Relaxed point defects in CaZnSi3O8 (P-1)

Each is one defect in a periodic cell, named by the atoms that it adds and removes. Nearby atoms may have rearranged, and its site needn't be the most stable one. Unless it was free, the lattice is the bulk crystal's, which may come from another functional.

One interstitial Li atom (Ca32LiO256Si96Zn32, charge +1), relaxed in r2SCAN:
417
Lattice="-13.5572 0.9734 12.8388 -0.9108 13.5701 -12.8709 -15.2967 -1.0019 -12.8841" pbc="T T T"
O -16.188 8.973 -21.961
Zn -14.471 12.843 -21.663
Si -17.726 12.856 -21.52
O -18.565 11.508 -21.263
O -16.289 12.814 -20.791
Si -16.107 7.912 -20.749
O -13.928 11.25 -20.678
O -15.8 8.841 -19.429
O -19.317 10.016 -19.217
O -12.103 10.013 -19.209
Ca -15.582 11.244 -19.037
O -17.643 11.75 -18.081
O -10.435 11.76 -18.069
O -13.978 7.599 -17.96
Si -15.389 8.342 -17.888
Si -19.004 10.946 -17.895
Si -11.791 10.945 -17.889
O -20.29 11.934 -17.728
O -13.078 11.933 -17.722
O -16.564 7.331 -17.399
Si -17.399 5.988 -17.121
O -15.426 9.738 -17.088
Zn -13.452 5.999 -16.979
O -18.94 9.875 -16.688
O -11.723 9.881 -16.676
O -17.542 5.83 -15.522
O -21.188 13.104 -15.542
O -13.972 13.104 -15.537
O -6.763 13.112 -15.517
Zn -23.042 9.687 -15.241
Zn -15.829 9.695 -15.225
Zn -8.62 9.713 -15.215
O -24.721 13.201 -15.162
Si -15.456 2.441 -15.077
O -13.829 5.961 -15.11
Si -19.087 9.717 -15.086
Si -11.874 9.724 -15.077
O -17.459 13.227 -15.13
O -10.271 13.256 -15.116
O -19.927 8.372 -14.826
O -12.7 8.371 -14.807
O -16.2 3.768 -14.488
O -19.831 11.049 -14.499
O -12.621 11.05 -14.489
O -5.409 11.057 -14.472
O -14.015 2.404 -14.352
O -17.651 9.669 -14.358
Si -17.484 4.758 -14.315
Si -21.093 7.358 -14.326
Si -13.871 7.361 -14.314
O -22.508 8.094 -14.253
O -10.437 9.681 -14.346
Si -21.12 12.036 -14.333
Si -13.907 12.04 -14.324
Si -6.693 12.049 -14.305
O -15.287 8.096 -14.243
O -8.074 8.127 -14.205
O -22.476 11.222 -14.152
O -18.845 3.95 -14.139
O -15.263 11.226 -14.139
O -8.05 11.237 -14.123
Ca -13.685 4.458 -13.179
Ca -24.549 11.693 -13.207
Ca -17.322 11.724 -13.18
Ca -10.112 11.753 -13.175
O -17.167 5.686 -12.996
O -9.868 5.657 -12.986
O -28.006 12.952 -13.028
O -20.803 12.97 -13.012
O -13.595 12.972 -13.004
O -6.374 12.979 -12.988
O -20.677 6.859 -12.788
O -13.456 6.863 -12.774
Ca -13.338 0.81 -12.604
Ca -24.164 8.079 -12.617
Ca -16.948 8.09 -12.603
Ca -9.763 8.109 -12.611
O -15.378 1.331 -11.635
O -19.006 8.603 -11.649
O -11.796 8.607 -11.631
O -4.575 8.599 -11.602
O -26.184 11.719 -11.552
Si -16.734 0.514 -11.457
O -15.334 4.452 -11.537
Si -16.752 5.185 -11.458
Si -20.363 7.79 -11.468
Si -13.154 7.794 -11.452
Si -5.938 7.808 -11.451
O -18.981 11.734 -11.537
O -11.764 11.746 -11.533
O -4.551 11.732 -11.524
Si -27.598 12.457 -11.487
Si -20.398 12.467 -11.47
Si -13.183 12.477 -11.464
Si -5.962 12.477 -11.451
O -20.202 2.877 -11.439
O -12.969 2.889 -11.427
Si -9.512 5.197 -11.43
O -23.834 10.145 -11.445
O -16.62 10.157 -11.426
O -9.408 10.151 -11.43
O -18.023 1.498 -11.291
O -21.648 8.781 -11.301
O -14.44 8.781 -11.286
O -7.22 8.781 -11.245
O -10.632 4.127 -10.973
O -17.919 4.169 -10.967
O -28.771 11.447 -10.995
O -21.568 11.459 -10.976
O -14.346 11.458 -10.968
O -7.134 11.461 -10.965
O -13.165 -0.687 -10.658
Si -18.766 2.829 -10.707
Si -11.536 2.818 -10.703
O -24.017 6.573 -10.678
O -16.787 6.582 -10.657
Si -22.399 10.106 -10.715
Si -15.183 10.113 -10.699
Si -7.977 10.124 -10.693
O -9.575 6.592 -10.64
Zn -25.649 10.121 -10.57
Zn -18.439 10.132 -10.56
Zn -11.231 10.148 -10.554
Zn -14.801 2.859 -10.55
Zn -4.001 10.154 -10.527
O -20.298 6.725 -10.257
O -16.664 -0.554 -10.249
O -13.077 6.728 -10.242
O -5.881 6.707 -10.23
O -18.92 2.667 -9.108
O -11.674 2.682 -9.101
O -22.546 9.946 -9.113
O -15.323 9.953 -9.098
O -8.134 9.979 -9.092
Zn -24.401 6.531 -8.812
Zn -17.188 6.542 -8.795
Zn -10.001 6.591 -8.778
Zn -20.807 13.821 -8.801
Zn -13.598 13.838 -8.798
Zn -6.393 13.836 -8.785
O -22.415 2.807 -8.704
O -15.193 2.814 -8.685
O -8.005 2.832 -8.689
Si -20.444 6.566 -8.657
O -26.039 10.083 -8.706
O -18.827 10.095 -8.693
O -11.631 10.104 -8.693
O -4.403 10.096 -8.662
Si -24.062 13.835 -8.669
Si -13.235 6.569 -8.642
Si -6.014 6.625 -8.59
Si -16.867 13.858 -8.643
Si -9.647 13.855 -8.646
O -6.806 5.193 -8.497
O -21.282 5.22 -8.392
O -14.073 5.226 -8.379
O -24.902 12.493 -8.408
O -17.693 12.503 -8.39
O -10.486 12.509 -8.384
O -17.565 0.612 -8.064
O -10.336 0.627 -8.063
O -28.38 7.898 -8.08
O -21.187 7.896 -8.068
O -13.965 7.904 -8.051
O -6.843 7.89 -8.057
Si -18.851 1.602 -7.897
Si -11.623 1.615 -7.887
Si -22.449 4.203 -7.904
Si -15.239 4.21 -7.883
Si -8.007 4.227 -7.885
O -26.218 6.504 -7.936
O -19.008 6.52 -7.927
O -11.797 6.516 -7.913
O -4.585 6.585 -7.88
Si -22.478 8.88 -7.903
Si -15.258 8.889 -7.886
Si -8.097 8.926 -7.874
Si -26.073 11.482 -7.91
Si -18.859 11.491 -7.891
Si -11.658 11.5 -7.891
Si -4.438 11.503 -7.875
O -22.627 13.8 -7.938
O -15.421 13.811 -7.939
O -8.211 13.809 -7.917
O -23.865 4.938 -7.823
O -16.655 4.943 -7.814
O -9.388 5.01 -7.804
O -20.274 12.231 -7.818
O -13.071 12.24 -7.816
O -5.855 12.235 -7.807
O -20.207 0.79 -7.71
O -12.982 0.808 -7.71
O -23.831 8.061 -7.723
O -16.612 8.071 -7.707
O -9.454 8.122 -7.692
O -2.166 8.096 -7.678
Ca -22.267 1.303 -6.762
Ca -25.884 8.575 -6.764
Ca -18.675 8.586 -6.76
Ca -15.046 1.309 -6.748
Ca -7.835 1.306 -6.711
Ca -11.511 8.601 -6.735
Ca -4.182 8.638 -6.671
O -18.535 2.534 -6.579
O -11.303 2.549 -6.57
O -22.172 9.81 -6.579
O -14.946 9.816 -6.564
O -7.746 9.841 -6.561
O -22.032 3.7 -6.366
O -7.563 3.746 -6.363
O -18.45 10.993 -6.351
O -11.25 10.996 -6.352
O -14.827 3.716 -6.343
Ca -25.518 4.935 -6.185
Ca -18.311 4.94 -6.185
Ca -11.091 4.957 -6.163
Ca -21.933 12.216 -6.18
Ca -14.722 12.227 -6.176
Ca -7.505 12.241 -6.165
Ca -3.843 4.966 -6.105
O -27.584 5.449 -5.233
O -20.365 5.434 -5.198
O -13.15 5.457 -5.212
O -5.931 5.488 -5.212
O -16.782 12.736 -5.213
O -9.568 12.734 -5.222
O -23.918 1.298 -5.118
O -16.706 1.3 -5.111
O -9.487 1.321 -5.09
O -20.332 8.584 -5.121
O -13.135 8.578 -5.082
O -5.907 8.597 -5.116
O -21.564 -0.269 -5.003
O -14.345 -0.261 -4.998
O -7.137 -0.257 -4.978
Si -25.334 2.033 -5.044
Si -18.12 2.038 -5.042
Si -10.905 2.053 -5.023
Si -3.694 2.059 -4.993
Si -21.726 4.622 -5.043
Si -14.511 4.651 -5.026
Si -7.283 4.668 -5.021
O -25.185 6.993 -4.991
O -17.984 7.004 -5.008
O -10.766 7.015 -4.996
O -3.543 7.04 -4.96
Si -21.752 9.313 -5.043
Si -14.547 9.323 -5.019
Si -7.322 9.335 -5.025
Si -18.138 11.922 -5.03
Si -10.927 11.926 -5.034
O -23.008 5.613 -4.872
O -15.792 5.646 -4.858
O -8.579 5.644 -4.865
O -19.425 12.911 -4.863
O -12.209 12.919 -4.863
O -1.376 5.654 -4.834
O -19.292 1.038 -4.533
O -12.072 1.038 -4.534
O -4.864 1.045 -4.509
O -22.908 8.291 -4.537
O -15.722 8.319 -4.52
O -8.486 8.317 -4.537
Si -20.129 -0.31 -4.272
Si -12.911 -0.307 -4.266
Si -23.743 6.943 -4.277
Si -16.551 6.965 -4.271
Si -9.327 6.974 -4.272
Zn -23.388 -0.308 -4.151
Si -5.701 -0.302 -4.246
O -25.363 3.43 -4.24
O -18.146 3.439 -4.246
O -10.946 3.451 -4.224
O -3.726 3.457 -4.196
Zn -19.798 6.988 -4.151
O -21.786 10.708 -4.239
O -14.577 10.725 -4.228
O -7.349 10.728 -4.221
Zn -16.161 -0.292 -4.127
Zn -8.96 -0.282 -4.106
Zn -12.583 6.979 -4.113
Zn -5.372 7.015 -4.107
O -21.675 3.546 -3.837
O -14.45 3.594 -3.807
O -7.22 3.595 -3.819
O -18.074 10.856 -3.816
O -10.859 10.859 -3.823
O -23.853 6.767 -2.671
O -16.722 6.794 -2.671
O -9.471 6.814 -2.672
O -13.101 14.083 -2.674
Zn -25.759 3.387 -2.379
Zn -18.527 3.375 -2.389
Zn -11.34 3.411 -2.357
Zn -14.957 10.687 -2.363
Zn -4.116 3.416 -2.33
O -20.21 6.973 -2.281
O -16.596 14.229 -2.263
Si -21.806 3.352 -2.245
Si -14.601 3.429 -2.209
Si -7.376 3.434 -2.215
O -12.98 6.941 -2.248
O -5.762 6.965 -2.246
Si -18.212 10.707 -2.214
Si -11.004 10.697 -2.224
O -22.672 2.035 -1.977
O -8.229 2.097 -1.957
O -11.844 9.353 -1.96
O -15.407 2.062 -1.95
O -0.99 2.095 -1.923
O -19.039 9.355 -1.926
O -22.485 4.712 -1.612
O -15.393 4.729 -1.619
O -8.114 4.768 -1.633
O -11.744 12.027 -1.63
Si -23.844 1.021 -1.487
Si -16.581 1.054 -1.465
O -20.363 3.294 -1.526
O -13.164 3.407 -1.48
O -5.942 3.384 -1.482
Si -23.788 5.702 -1.463
Si -16.662 5.735 -1.455
Si -9.402 5.752 -1.458
Si -13.011 8.344 -1.457
Si -20.223 8.358 -1.455
O -9.567 10.648 -1.496
O -16.777 10.665 -1.485
Si -13.028 13.02 -1.461
Si -9.393 1.085 -1.446
Si -2.161 1.082 -1.431
O -25.245 1.779 -1.4
O -17.995 1.797 -1.399
O -10.811 1.818 -1.364
O -3.576 1.819 -1.356
O -14.427 9.08 -1.386
O -25.145 4.898 -1.268
O -18.034 4.931 -1.282
O -10.758 4.937 -1.275
O -14.385 12.209 -1.27
Ca -20.158 5.404 -0.537
Ca -12.802 5.451 -0.301
Ca -5.613 5.453 -0.301
Ca -16.441 12.73 -0.315
O -16.345 6.666 -0.135
O -9.091 6.681 -0.137
O -23.428 0.516 0.052
O -16.203 0.569 0.087
O -8.968 0.585 0.09
O -1.744 0.585 0.107
O -19.824 7.82 0.09
O -12.597 7.854 0.085
Ca -19.608 1.784 0.252
Ca -12.486 1.809 0.26
Ca -5.238 1.812 0.279
Ca -16.067 9.089 0.255
O -21.738 2.256 1.124
O -7.295 2.32 1.232
O -14.573 2.352 1.218
O -10.927 9.599 1.221
O -7.272 5.44 1.332
O -14.481 5.451 1.32
Si -23.1 1.441 1.36
Si -15.918 1.521 1.394
Si -8.654 1.509 1.414
O -12.132 3.858 1.445
O -21.606 5.475 1.418
Si -15.894 6.186 1.398
Si -8.686 6.179 1.404
Si -12.281 8.784 1.404
O -15.75 11.144 1.438
O -17.247 2.496 1.511
O -19.384 4.031 1.536
O -24.358 2.455 1.553
O -9.94 2.496 1.586
O -13.572 9.77 1.572
O -17.058 5.174 1.923
O -9.862 5.171 1.892
O -19.523 0.302 2.196
O -12.321 0.307 2.202
O -5.084 0.301 2.223
Si -17.902 3.833 2.175
Si -10.69 3.822 2.169
O -15.941 7.581 2.201
Si -14.308 11.104 2.159
Zn -21.282 3.678 2.285
Zn -6.724 3.849 2.317
Zn -13.943 3.854 2.314
Li -20.013 5.861 2.367
O -22.988 0.419 2.598
O -8.587 0.442 2.624
O -15.862 0.489 2.628
O -12.212 7.719 2.616
O -18.016 3.651 3.771
O -10.834 3.672 3.77
Zn -16.294 7.554 4.076
O -14.348 3.814 4.174
Si -12.355 7.561 4.218
O -13.214 6.227 4.482
O -9.48 1.615 4.812
O -16.695 1.603 4.853
Si -17.976 2.597 4.998
Si -10.764 2.607 4.982
Si -14.378 5.209 4.977
O -15.797 5.946 5.049
O -19.346 1.801 5.146
O -12.123 1.797 5.163
Ca -14.181 2.299 6.122
O -17.672 3.539 6.308
O -10.452 3.536 6.303
O -13.968 4.711 6.516
O -15.835 2.299 7.767
Si -13.643 5.638 7.835
O -13.48 0.722 7.868
O -11.205 2.024 8.337
Si -12.043 0.676 8.597
Zn -15.296 0.695 8.742
O -13.573 4.573 9.045

One interstitial Ni atom (Ca12NiO96Si36Zn12, charge +2, atomic moments summing to 2 μB), loosely relaxed in r2SCAN:
157
Lattice="10.7997 7.2896 0.0122 10.8407 -7.2682 0.0217 2.7165 6.2948 -12.8605" pbc="T T T"
Ni 8.527 10.041 -12.799
O 8.109 6.919 -12.696
O 15.435 6.896 -12.713
O 22.539 6.867 -12.705
Ca 15.28 0.806 -12.639
Ca 12.059 8.104 -12.569
Ca 19.206 8.222 -12.531
O 9.842 8.702 -11.779
O 13.334 1.379 -11.574
O 20.279 4.144 -11.598
O 17.087 8.658 -11.588
O 6.28 4.519 -11.505
O 13.546 4.53 -11.499
Si 12.005 0.525 -11.396
O 18.249 1.818 -11.351
O 15.796 2.758 -11.361
O 8.634 3.002 -11.378
Si 4.863 5.244 -11.432
Si 12.106 5.231 -11.428
Si 19.099 5.257 -11.395
Si 8.518 7.834 -11.412
Si 15.714 7.871 -11.414
O 12.214 10.246 -11.369
O 10.693 1.489 -11.257
O 14.401 8.864 -11.331
O 10.989 4.166 -10.936
O 17.772 4.416 -10.937
O 14.497 11.529 -10.891
Si 10.067 2.884 -10.653
O 4.823 6.664 -10.67
Si 13.68 10.172 -10.655
Si 17.207 2.918 -10.63
O 12.026 6.63 -10.623
O 19.353 6.581 -10.564
Zn 6.816 2.92 -10.524
Zn 13.943 2.887 -10.508
Zn 10.503 10.126 -10.436
O 12.092 -0.563 -10.212
O 15.726 6.842 -10.178
O 8.591 6.9 -10.145
O 17.22 2.646 -9.062
O 9.948 2.726 -9.055
O 13.541 9.954 -9.066
Zn 15.276 -0.678 -8.772
O 6.403 2.847 -8.671
Zn 11.674 6.582 -8.739
Zn 18.887 6.597 -8.696
Si 12.004 -0.698 -8.602
O 13.641 2.85 -8.638
O 20.828 2.843 -8.62
Si 15.617 6.617 -8.583
Si 8.415 6.601 -8.55
O 7.578 5.241 -8.424
O 14.824 5.235 -8.357
O 11.173 -2.052 -8.333
O 11.282 0.641 -8.02
O 13.455 -0.743 -7.91
Si 6.4 4.251 -7.887
O 17.063 6.576 -7.876
O 7.643 7.885 -7.924
O 14.855 7.91 -7.942
Si 17.207 1.623 -7.803
Si 10.012 1.653 -7.85
Si 13.639 4.25 -7.841
Si 20.801 4.24 -7.804
O 4.998 5.009 -7.799
O 12.234 5.003 -7.769
O 19.386 4.971 -7.751
O 9.854 6.536 -7.846
Si 13.581 8.916 -7.824
O 15.829 0.846 -7.671
O 8.647 0.854 -7.67
O 12.206 8.132 -7.669
Ca 13.766 1.337 -6.721
Ca 6.585 1.35 -6.727
Ca 10.175 8.61 -6.663
O 3.084 2.574 -6.524
O 10.358 2.572 -6.534
O 17.503 2.577 -6.504
O 6.843 3.759 -6.353
O 14.044 3.748 -6.302
O 21.215 3.742 -6.272
Ca 14.143 -2.303 -6.176
Ca 10.613 4.97 -6.106
Ca 17.734 4.987 -6.114
O 12.117 -1.829 -5.155
O 15.689 5.516 -5.151
O 12.146 1.279 -5.051
O 4.957 1.384 -5.064
O 8.537 5.427 -5.118
Si 10.747 -2.617 -4.966
O 14.504 -0.258 -4.999
O 7.295 -0.236 -4.978
O 19.337 1.336 -5.031
Si 3.525 2.085 -4.987
Si 10.75 2.051 -4.999
Si 17.929 2.086 -4.963
Si 7.146 4.667 -5.029
Si 14.342 4.683 -4.983
O 10.889 7.066 -4.951
O 9.484 -1.603 -4.792
O 16.733 -1.585 -4.832
O 13.043 5.661 -4.827
O 9.547 1.083 -4.501
O 13.184 8.337 -4.463
O 16.753 1.083 -4.448
Si 15.934 -0.283 -4.277
Si 8.724 -0.273 -4.236
O 3.488 3.479 -4.171
O 10.758 3.453 -4.204
O 17.91 3.494 -4.187
Si 12.325 6.998 -4.226
Zn 12.7 -0.306 -4.076
Zn 5.479 -0.238 -4.124
Zn 9.073 7.013 -4.099
O 10.802 -3.688 -3.755
O 7.109 3.56 -3.822
O 14.419 3.623 -3.768
O 15.729 -0.512 -2.671
O 8.559 -0.401 -2.629
O 12.174 6.814 -2.626
Zn 10.422 3.357 -2.351
Zn 13.927 -3.868 -2.304
Zn 17.544 3.48 -2.325
O 12.475 -0.376 -2.169
O 19.586 -0.271 -2.199
O 5.186 -0.173 -2.238
Si 7.132 3.485 -2.238
Si 14.299 3.454 -2.17
Si 10.69 -3.774 -2.149
O 13.474 2.103 -1.901
O 9.973 -5.178 -1.781
O 9.88 -2.484 -1.598
O 6.028 2.417 -1.647
O 13.567 4.791 -1.564
O 6.566 4.926 -1.554
O 8.547 3.321 -1.52
O 12.149 -3.723 -1.44
Si 8.619 -1.473 -1.423
Si 15.985 -1.436 -1.417
Si 12.348 1.046 -1.417
Si 4.973 1.141 -1.374
Si 19.525 1.128 -1.4
O 10.903 1.734 -1.398
O 18.116 1.875 -1.374
O 15.735 3.413 -1.442
Si 12.251 5.745 -1.424
O 3.521 1.789 -1.298
O 7.253 -2.27 -1.237
O 10.909 4.895 -1.246
O 14.917 -2.58 -1.017
Ca 5.198 -1.809 -0.299
Ca 8.894 5.481 -0.349
Ca 12.568 -1.793 -0.146
O 1.698 -0.601 -0.115
O 8.959 -0.553 -0.097
O 16.148 -0.471 -0.099

One interstitial Ni atom (Ca12NiO96Si36Zn12, charge +4), loosely relaxed in r2SCAN:
157
Lattice="10.7997 7.2896 0.0122 10.8407 -7.2682 0.0217 2.7165 6.2948 -12.8605" pbc="T T T"
Ni 19.142 2.971 -12.794
O 15.418 6.841 -12.702
O 22.469 6.894 -12.701
O 8.07 6.969 -12.713
Ca 15.393 0.808 -12.574
Ca 12.097 8.065 -12.6
Ca 19.081 8.297 -12.452
O 9.875 8.686 -11.818
O 13.374 1.374 -11.647
O 20.309 4.083 -11.625
O 6.233 4.478 -11.485
O 17.039 8.62 -11.518
Si 12.03 0.56 -11.392
O 18.322 1.96 -11.379
O 13.499 4.477 -11.398
Si 4.827 5.225 -11.448
Si 12.083 5.225 -11.4
Si 19.195 5.293 -11.443
Si 15.678 7.804 -11.392
Si 8.529 7.889 -11.45
O 15.802 2.815 -11.345
O 8.605 2.978 -11.291
O 14.38 8.813 -11.333
O 12.206 10.154 -11.295
O 10.747 1.546 -11.218
O 17.811 4.505 -11.051
O 14.414 11.517 -11.002
O 10.886 4.241 -10.946
O 4.802 6.634 -10.662
Si 10.061 2.908 -10.604
Si 17.22 3.033 -10.647
O 19.436 6.591 -10.575
O 12.013 6.651 -10.646
Si 13.699 10.125 -10.641
Zn 13.96 2.827 -10.463
Zn 6.765 2.9 -10.478
Zn 10.481 9.995 -10.418
O 12.151 -0.548 -10.232
O 15.679 6.776 -10.161
O 8.521 6.978 -10.161
O 17.293 2.718 -9.089
O 10.002 2.77 -9.004
O 13.668 9.965 -9.05
Zn 11.695 6.6 -8.756
Zn 15.318 -0.666 -8.748
Zn 18.93 6.642 -8.71
Si 12.042 -0.689 -8.617
O 13.667 2.809 -8.603
O 6.401 2.868 -8.628
O 20.815 2.855 -8.626
Si 8.422 6.644 -8.561
Si 15.647 6.576 -8.562
O 11.235 -2.065 -8.371
O 7.57 5.294 -8.41
O 14.936 5.155 -8.3
O 11.289 0.628 -8.039
O 13.485 -0.717 -7.905
O 18.544 0.682 -7.876
Si 6.42 4.279 -7.858
O 9.873 6.553 -7.879
O 17.111 6.605 -7.894
O 14.854 7.842 -7.908
Si 10.05 1.663 -7.827
Si 17.26 1.691 -7.824
Si 13.69 4.226 -7.833
Si 20.833 4.269 -7.834
O 5.013 5.026 -7.757
O 12.305 5.024 -7.826
O 19.428 5.012 -7.786
Si 13.629 8.902 -7.83
O 8.668 0.889 -7.664
O 15.889 0.896 -7.705
O 12.214 8.179 -7.722
Ca 13.826 1.327 -6.676
Ca 6.618 1.36 -6.711
Ca 10.199 8.666 -6.743
O 3.146 2.56 -6.538
O 10.426 2.551 -6.5
O 17.546 2.657 -6.526
O 14.015 3.733 -6.273
O 21.246 3.746 -6.311
O 6.899 3.767 -6.337
Ca 14.093 -2.321 -6.211
Ca 10.757 4.928 -6.123
Ca 17.761 5.05 -6.143
O 15.685 5.521 -5.172
O 12.12 -1.889 -5.078
O 8.682 5.345 -5.101
Si 10.726 -2.648 -4.973
O 12.194 1.24 -5.016
O 5.008 1.386 -5.021
O 19.315 1.428 -4.974
Si 10.802 2.026 -4.964
Si 3.577 2.086 -5.008
Si 17.893 2.182 -4.968
Si 7.231 4.68 -5.036
Si 14.341 4.689 -4.974
O 10.92 7.119 -4.994
O 9.474 -1.617 -4.864
O 14.544 -0.34 -4.944
O 7.31 -0.219 -4.926
O 6.095 5.825 -4.948
O 13.035 5.674 -4.837
O 9.586 1.069 -4.473
O 16.696 1.183 -4.516
O 13.22 8.362 -4.478
Zn 9.062 7.04 -4.435
Si 16.011 -0.257 -4.325
Si 8.762 -0.293 -4.231
O 10.837 3.433 -4.176
O 3.513 3.496 -4.211
O 17.874 3.57 -4.167
Si 12.349 7.033 -4.247
Zn 5.491 -0.266 -4.113
Zn 12.719 -0.349 -4.046
O 10.686 -3.76 -3.792
O 7.156 3.682 -3.764
O 14.421 3.652 -3.741
O 16.019 -0.52 -2.699
O 8.681 -0.5 -2.63
O 12.19 6.888 -2.646
Zn 13.786 -3.972 -2.429
Zn 10.443 3.423 -2.331
Zn 17.397 3.627 -2.34
Si 10.555 -3.979 -2.207
O 5.095 -0.312 -2.22
Si 7.19 3.381 -2.209
Si 14.241 3.456 -2.152
O 12.424 -0.414 -2.148
O 20.53 1.886 -1.976
O 18.658 -0.354 -1.891
O 13.576 2.007 -1.901
O 6.237 2.129 -1.876
Si 17.088 -0.865 -1.589
O 13.348 4.692 -1.581
O 12.039 -3.972 -1.51
O 9.818 -2.694 -1.522
O 8.597 3.352 -1.463
Si 12.186 5.805 -1.453
Si 8.651 -1.543 -1.405
Si 12.381 1.029 -1.41
Si 5.072 1.08 -1.446
O 3.593 1.744 -1.444
O 10.978 1.805 -1.397
O 15.654 3.534 -1.377
O 6.452 4.738 -1.434
Si 19.237 1.16 -1.303
O 17.943 2.051 -1.268
O 10.753 5.099 -1.329
O 7.224 -2.212 -1.202
O 14.934 -3.377 -0.792
Ca 12.287 -1.859 -0.217
Ca 5.219 -1.786 -0.175
O 16.464 -0.396 -0.157
O 1.716 -0.573 -0.136
O 9.069 -0.607 -0.115
Ca 8.992 5.413 -0.038

One interstitial Ni atom (Ca12NiO96Si36Zn12), loosely relaxed in r2SCAN:
157
Lattice="10.7997 7.2896 0.0122 10.8407 -7.2682 0.0217 2.7165 6.2948 -12.8605" pbc="T T T"
O 8.219 6.884 -12.75
O 15.361 6.892 -12.712
O 22.591 6.906 -12.734
Ca 19.038 8.142 -12.657
Ca 15.508 0.807 -12.594
Ca 11.913 8.152 -12.535
O 13.491 1.32 -11.605
O 9.843 8.67 -11.592
O 17.008 8.686 -11.623
O 6.316 4.485 -11.517
O 13.479 4.477 -11.48
O 20.73 4.534 -11.543
Si 12.116 0.538 -11.424
O 8.647 2.89 -11.425
O 15.812 2.869 -11.43
Si 4.89 5.197 -11.434
Si 12.071 5.23 -11.416
Si 8.508 7.822 -11.432
Si 15.681 7.836 -11.402
O 12.229 10.223 -11.383
O 18.029 1.513 -11.283
O 10.881 1.575 -11.255
Si 19.339 5.313 -11.327
O 14.368 8.789 -11.214
O 18.063 4.205 -10.972
O 10.879 4.239 -10.933
O 14.541 11.461 -10.912
O 19.33 6.844 -10.754
Si 17.239 2.808 -10.718
Si 10.077 2.865 -10.684
O 4.849 6.595 -10.639
O 12.046 6.627 -10.617
Si 13.656 10.146 -10.643
Zn 6.843 2.881 -10.53
Zn 14.003 2.862 -10.526
Zn 10.38 10.239 -10.518
O 12.175 -0.526 -10.209
O 8.569 6.77 -10.211
O 15.807 6.779 -10.186
Ni 18.753 4.395 -9.222
O 9.917 2.706 -9.081
O 17.103 2.655 -9.1
O 13.499 10.003 -9.041
Zn 18.862 6.695 -8.862
Zn 15.281 -0.736 -8.76
O 6.488 2.841 -8.653
O 13.683 2.864 -8.651
Zn 11.676 6.591 -8.75
Si 12.043 -0.655 -8.605
O 21.045 2.803 -8.586
Si 8.421 6.609 -8.611
Si 15.645 6.635 -8.583
O 11.155 -1.956 -8.307
O 7.58 5.266 -8.349
O 14.809 5.285 -8.315
O 11.349 0.708 -8.028
O 7.66 7.936 -8.035
O 14.898 7.97 -8.025
O 13.476 -0.741 -7.876
Si 10.027 1.651 -7.867
Si 6.425 4.238 -7.856
Si 13.635 4.26 -7.851
O 9.854 6.565 -7.877
Si 17.188 1.614 -7.847
Si 20.929 4.198 -7.784
O 4.998 4.952 -7.786
O 12.211 4.982 -7.783
O 17.076 6.613 -7.837
Si 13.6 8.934 -7.835
O 8.696 0.789 -7.678
O 15.84 0.795 -7.67
O 19.437 4.8 -7.57
O 12.273 8.079 -7.628
Ca 6.645 1.348 -6.679
Ca 13.792 1.342 -6.712
Ca 10.232 8.606 -6.676
O 3.119 2.575 -6.528
O 10.311 2.586 -6.543
O 17.472 2.565 -6.536
O 21.406 3.728 -6.26
O 6.834 3.751 -6.31
O 14.031 3.752 -6.31
Ca 14.21 -2.288 -6.094
Ca 10.564 4.992 -6.124
Ca 17.692 4.996 -6.085
O 8.492 5.504 -5.177
O 12.173 -1.774 -5.114
O 4.963 1.339 -5.075
O 12.144 1.348 -5.071
O 19.358 1.368 -5.087
O 15.658 5.508 -5.126
Si 10.821 -2.597 -4.963
Si 3.54 2.063 -4.997
Si 10.725 2.077 -5.005
Si 17.934 2.086 -5
Si 7.137 4.688 -4.991
Si 14.31 4.675 -4.979
O 7.303 -0.267 -4.941
O 14.517 -0.206 -4.93
O 10.872 7.064 -4.939
O 9.519 -1.619 -4.837
O 16.682 -1.601 -4.801
O 13.008 5.646 -4.816
O 9.556 1.061 -4.522
O 16.798 1.067 -4.453
O 13.183 8.321 -4.498
Si 8.755 -0.305 -4.243
Si 15.948 -0.272 -4.192
O 3.502 3.452 -4.185
O 10.683 3.469 -4.198
O 17.9 3.489 -4.207
Si 12.313 7.001 -4.222
Zn 5.477 -0.254 -4.079
Zn 12.707 -0.223 -4.055
Zn 9.039 7.046 -4.1
O 7.205 3.625 -3.779
O 14.365 3.59 -3.787
O 10.845 -3.658 -3.749
O 8.633 -0.454 -2.64
O 15.795 -0.442 -2.593
O 12.177 6.859 -2.62
Zn 13.95 -3.845 -2.299
Zn 10.291 3.426 -2.334
Zn 17.534 3.46 -2.336
Si 10.689 -3.828 -2.155
O 5.092 -0.313 -2.217
O 12.282 -0.282 -2.2
O 19.493 -0.275 -2.216
Si 7.047 3.457 -2.179
Si 14.253 3.462 -2.182
O 9.834 -5.164 -1.91
O 6.223 2.098 -1.937
O 13.447 2.105 -1.875
O 6.288 4.77 -1.583
O 13.504 4.785 -1.599
O 9.968 -2.492 -1.549
O 8.484 3.407 -1.453
O 15.705 3.455 -1.49
O 12.126 -3.894 -1.436
Si 8.675 -1.502 -1.416
Si 15.85 -1.501 -1.365
Si 5.064 1.087 -1.422
Si 12.257 1.109 -1.392
Si 19.459 1.117 -1.407
O 18.049 1.861 -1.351
Si 12.223 5.773 -1.425
O 7.315 -2.313 -1.254
O 3.646 1.816 -1.346
O 10.848 1.856 -1.326
O 10.862 4.969 -1.266
O 14.485 -2.313 -1.211
Ca 5.26 -1.811 -0.284
Ca 12.411 -1.808 -0.283
Ca 8.813 5.48 -0.304
O 1.736 -0.603 -0.108
O 8.967 -0.559 -0.101
O 16.144 -0.573 -0.051
